Relaxed surfaces of BN (Amm2)

Miller indices refer to the conventional cell with roughly a = 2.5 Å, b = 13.2 Å, c = 11.1 Å. A slab's termination, or an adsorbate's site, needn't be the most stable one. Unless it was free, the lattice is the bulk crystal's, which may come from another functional.

A (010) slab (28 B and 28 N atoms), relaxed in r2SCAN with the first 20 atoms held:
56
Lattice="2.5 0 0 0 22.9466 0 0 0 26.1934" pbc="T T F"
B 1.25 4.438 11.255
N 0 7.989 11.337
B 1.25 15.912 11.255
N 0 19.463 11.337
N 0 4.865 11.815
N 0 16.338 11.815
B 1.25 7.543 11.882
B 1.25 19.017 11.882
B 0 5.688 13.097
N 1.25 6.655 13.097
B 0 17.162 13.097
N 1.25 18.128 13.097
B 1.25 7.543 14.312
B 1.25 19.017 14.312
N 0 4.865 14.378
N 0 16.338 14.378
B 1.25 4.438 14.938
N 0 7.989 14.857
B 1.25 15.912 14.938
N 0 19.463 14.857
N 1.25 0.761 7.018
B 0 0.049 7.117
N 0 21.635 7.623
B 1.25 2.048 7.691
N 0 2.61 8.134
B 1.25 21.166 8.162
N 1.984 11.196 8.507
B 1.777 12.647 8.563
N 0.477 13.359 8.716
B 0.784 10.539 8.819
B 0 3.382 9.363
N 1.25 20.359 9.367
N 0.985 9.332 9.624
B 0.273 14.52 9.587
N 1.25 3.713 9.992
B 0 20.072 10.014
N 1.474 15.044 10.088
B 2.285 8.867 10.178
B 2.285 8.867 16.015
N 1.474 15.044 16.105
N 1.25 3.713 16.201
B 0 20.072 16.179
N 0.985 9.332 16.569
B 0.273 14.52 16.607
B 0 3.382 16.831
N 1.25 20.359 16.827
B 0.784 10.539 17.374
N 0.477 13.359 17.477
B 1.777 12.647 17.631
N 1.984 11.196 17.686
B 1.25 21.166 18.031
N 0 2.61 18.059
B 1.25 2.048 18.503
N 0 21.635 18.571
B 0 0.049 19.076
N 1.25 0.761 19.175

A (010) slab (14 B and 14 N atoms), relaxed in r2SCAN with the first 12 atoms held:
28
Lattice="2.5 0 0 0 11.4733 0 0 0 24.9783" pbc="T T F"
N 1.25 3.568 10.076
B 0 8.879 10.171
B 1.25 4.438 11.255
N 0 7.989 11.337
N 0 4.865 11.815
B 1.25 7.543 11.882
B 0 5.688 13.097
N 1.25 6.655 13.097
B 1.25 7.543 14.312
N 0 4.865 14.378
B 1.25 4.438 14.938
N 0 7.989 14.857
N 1.25 0.873 6.873
B 0 0.173 7.043
B 1.25 2.107 7.639
N 0 10.366 7.724
N 0 2.624 8.134
B 1.25 9.968 8.315
B 0 3.284 9.424
N 1.25 9.245 9.57
B 2.285 8.867 16.016
N 1.474 3.572 16.106
B 0.274 3.049 16.607
N 0.985 9.331 16.57
B 0.784 10.54 17.374
N 0.477 1.886 17.478
B 1.777 1.175 17.631
N 1.984 11.197 17.685
